Relaxed surfaces of La3Ni6Si2 (Im-3m)

Miller indices refer to the conventional cell with roughly a = 9.1 Å. A slab's termination, or an adsorbate's site, needn't be the most stable one. Unless it was free, the lattice is the bulk crystal's, which may come from another functional.

A (110) slab (12 La, 24 Ni and 8 Si atoms), relaxed in r2SCAN with the first 15 atoms held:
44
Lattice="7.7785 0 0 -2.5928 7.3336 0 0 0 26.5221" pbc="T T F"
Si 1.296 1.833 10.996
Si 3.889 5.5 10.996
Ni 2.593 3.667 12.014
Ni 3.424 1.211 12.074
Ni 0 3.632 12.074
Ni 5.186 3.702 12.074
Ni 1.762 6.123 12.074
La 6.292 1.051 12.351
La -1.107 6.283 12.351
Si 3.889 0 14.171
La 1.486 2.102 14.171
Ni 4.354 2.421 14.171
Si -1.296 3.667 14.171
Ni 0.831 4.912 14.171
La 3.7 5.232 14.171
La 1.075 1.52 7.663
La 4.111 5.814 7.663
Si 3.889 0 7.976
Si -1.296 3.667 7.976
Ni 6.016 1.246 8.167
Ni -0.83 6.087 8.167
La 4.059 2.63 9.579
La 1.127 4.704 9.579
Ni 0 0 9.818
Ni 2.593 0.133 9.978
Ni -0.739 2.489 9.978
Ni 5.925 4.845 9.978
Ni 2.593 7.201 9.978
La 6.283 1.058 15.907
La -1.097 6.276 15.907
Ni 3.497 1.331 16.305
Ni 5.096 3.593 16.305
Ni 0.09 3.741 16.305
Ni 1.689 6.002 16.305
Ni 2.593 3.667 16.652
Si 1.319 1.865 17.53
Si 3.867 5.469 17.53
Ni 5.21 0.047 18.09
Ni 6.878 2.406 18.09
Ni -1.692 4.927 18.09
Ni -0.024 7.286 18.09
Ni 0 0 18.189
La 4.24 2.502 18.866
La 0.946 4.832 18.866

A (110) slab with C added as an adsorbate (1 C, 12 La, 24 Ni and 8 Si atoms), relaxed in r2SCAN with the first 22 atoms held:
45
Lattice="7.7785 0 0 -2.5928 7.3336 0 0 0 26.5221" pbc="T T F"
La 1.075 1.52 6.413
La 4.111 5.814 6.413
Si 3.889 0 6.726
Si -1.296 3.667 6.726
Ni 6.016 1.246 6.917
Ni -0.83 6.087 6.917
La 4.059 2.63 8.329
La 1.127 4.704 8.329
Ni 0 0 8.568
Ni 2.593 0.133 8.728
Ni -0.739 2.489 8.728
Ni 5.925 4.845 8.728
Ni 2.593 7.201 8.728
Si 1.296 1.833 9.746
Si 3.889 5.5 9.746
Ni 3.424 1.211 10.824
Ni 0 3.632 10.824
Ni 2.593 3.667 10.764
Ni 5.186 3.702 10.824
Ni 1.762 6.123 10.824
La 6.292 1.051 11.101
La -1.107 6.283 11.101
Ni 4.366 2.413 12.837
Si 3.873 0.004 12.942
Si 6.473 3.681 12.942
Ni 0.808 4.929 12.851
La 1.525 2.151 12.964
La 3.666 5.179 12.964
La 6.319 1.032 14.631
La -1.064 6.252 14.729
Ni 0.117 3.728 15.009
Ni 1.71 5.98 15.009
Ni 3.542 1.328 15.061
Ni 5.114 3.551 15.061
Ni 2.622 3.646 15.383
Si 1.311 1.899 16.23
Si 3.833 5.465 16.23
Ni 5.199 0.051 16.818
Ni 6.871 2.415 16.818
Ni 2.637 0.209 17.045
Ni 5.867 4.778 17.045
Ni -2.507 7.273 17.118
C -1.048 6.242 17.615
La 4.29 2.466 17.725
La 1.036 4.768 17.673

A (110) slab (12 La, 24 Ni and 8 Si atoms), relaxed in r2SCAN with the first 22 atoms held:
44
Lattice="7.7785 0 0 -2.5928 7.3336 0 0 0 26.5221" pbc="T T F"
La 1.075 1.52 6.413
La 4.111 5.814 6.413
Si 3.889 0 6.726
Si -1.296 3.667 6.726
Ni 6.016 1.246 6.917
Ni -0.83 6.087 6.917
La 4.059 2.63 8.329
La 1.127 4.704 8.329
Ni 0 0 8.568
Ni 2.593 0.133 8.728
Ni -0.739 2.489 8.728
Ni 5.925 4.845 8.728
Ni 2.593 7.201 8.728
Si 1.296 1.833 9.746
Si 3.889 5.5 9.746
Ni 3.424 1.211 10.824
Ni 0 3.632 10.824
Ni 2.593 3.667 10.764
Ni 5.186 3.702 10.824
Ni 1.762 6.123 10.824
La 6.292 1.051 11.101
La -1.107 6.283 11.101
Ni 4.36 2.417 12.814
Ni 0.822 4.919 12.84
Si 3.887 -0.001 12.931
Si -1.297 3.67 12.931
La 1.536 2.169 12.978
La 3.653 5.163 12.978
La 6.284 1.057 14.637
La -1.101 6.279 14.662
Ni 3.521 1.365 15.029
Ni 5.072 3.559 15.029
Ni 0.103 3.77 15.061
Ni 1.666 5.98 15.061
Ni 2.587 3.671 15.509
Si 1.307 1.866 16.312
Si 3.862 5.48 16.312
Ni 2.617 0.005 16.821
Ni 5.211 0.05 16.828
Ni 6.876 2.404 16.828
Ni 6.054 4.865 16.821
Ni -2.579 7.324 16.946
La 4.251 2.495 17.637
La 0.898 4.865 17.632

A (110) slab with O added as an adsorbate (12 La, 24 Ni, 1 O and 8 Si atoms), relaxed in r2SCAN with the first 22 atoms held:
45
Lattice="7.7785 0 0 -2.5928 7.3336 0 0 0 26.5221" pbc="T T F"
La 4.24 2.502 6.406
La 0.946 4.832 6.406
Ni 0 0 7.083
Ni 5.21 0.047 7.182
Ni 6.878 2.406 7.182
Ni -1.692 4.927 7.182
Ni -0.024 7.286 7.182
Si 1.319 1.865 7.742
Si 3.867 5.469 7.742
Ni 2.593 3.667 8.62
Ni 3.497 1.331 8.967
Ni 5.096 3.593 8.967
Ni 0.09 3.741 8.967
Ni 1.689 6.002 8.967
La 6.283 1.058 9.365
La -1.097 6.276 9.365
Si 3.889 0 11.101
La 1.486 2.102 11.101
Ni 4.354 2.421 11.101
Si -1.296 3.667 11.101
Ni 0.831 4.912 11.101
La 3.7 5.232 11.101
La 6.275 1.063 12.974
La -1.089 6.27 12.974
Ni 3.41 1.239 13.157
Ni 0.032 3.628 13.157
Ni 5.154 3.706 13.157
Ni 1.776 6.095 13.157
Ni 2.593 3.667 13.27
Si 1.29 1.824 14.269
Si 3.896 5.51 14.269
Ni 2.578 0.207 15.357
Ni -0.665 2.5 15.357
Ni 5.85 4.834 15.357
Ni 2.607 7.127 15.357
Ni 0 0 15.539
La 4.079 2.616 15.689
La 1.107 4.717 15.689
Ni 6.002 1.256 17.115
Ni -0.817 6.078 17.115
Si 3.889 0 17.334
Si -1.296 3.667 17.334
O 2.593 3.667 17.292
La 1.219 1.723 17.689
La 3.967 5.61 17.689

A (110) slab (12 La, 24 Ni and 8 Si atoms), relaxed in r2SCAN with the first 22 atoms held:
44
Lattice="7.7785 0 0 -2.5928 7.3336 0 0 0 26.5221" pbc="T T F"
La 4.24 2.502 6.406
La 0.946 4.832 6.406
Ni 0 0 7.083
Ni 5.21 0.047 7.182
Ni 6.878 2.406 7.182
Ni -1.692 4.927 7.182
Ni -0.024 7.286 7.182
Si 1.319 1.865 7.742
Si 3.867 5.469 7.742
Ni 2.593 3.667 8.62
Ni 3.497 1.331 8.967
Ni 5.096 3.593 8.967
Ni 0.09 3.741 8.967
Ni 1.689 6.002 8.967
La 6.283 1.058 9.365
La -1.097 6.276 9.365
Si 3.889 0 11.101
La 1.486 2.102 11.101
Ni 4.354 2.421 11.101
Si -1.296 3.667 11.101
Ni 0.831 4.912 11.101
La 3.7 5.232 11.101
La 6.274 1.064 12.948
La -1.088 6.27 12.948
Ni 3.421 1.249 13.167
Ni 0.037 3.641 13.167
Ni 5.148 3.692 13.167
Ni 1.765 6.085 13.167
Ni 2.593 3.667 13.267
Si 1.316 1.861 14.321
Si 3.87 5.473 14.321
Ni 2.603 0.142 15.286
Ni -0.734 2.501 15.286
Ni 5.92 4.832 15.286
Ni 2.583 7.192 15.286
Ni 0 0 15.454
La 4.06 2.63 15.713
La 1.126 4.704 15.713
Ni 6.027 1.239 17.088
Ni -0.841 6.095 17.088
Si 3.889 0 17.299
Si -1.296 3.667 17.299
La 1.076 1.521 17.609
La 4.11 5.812 17.609
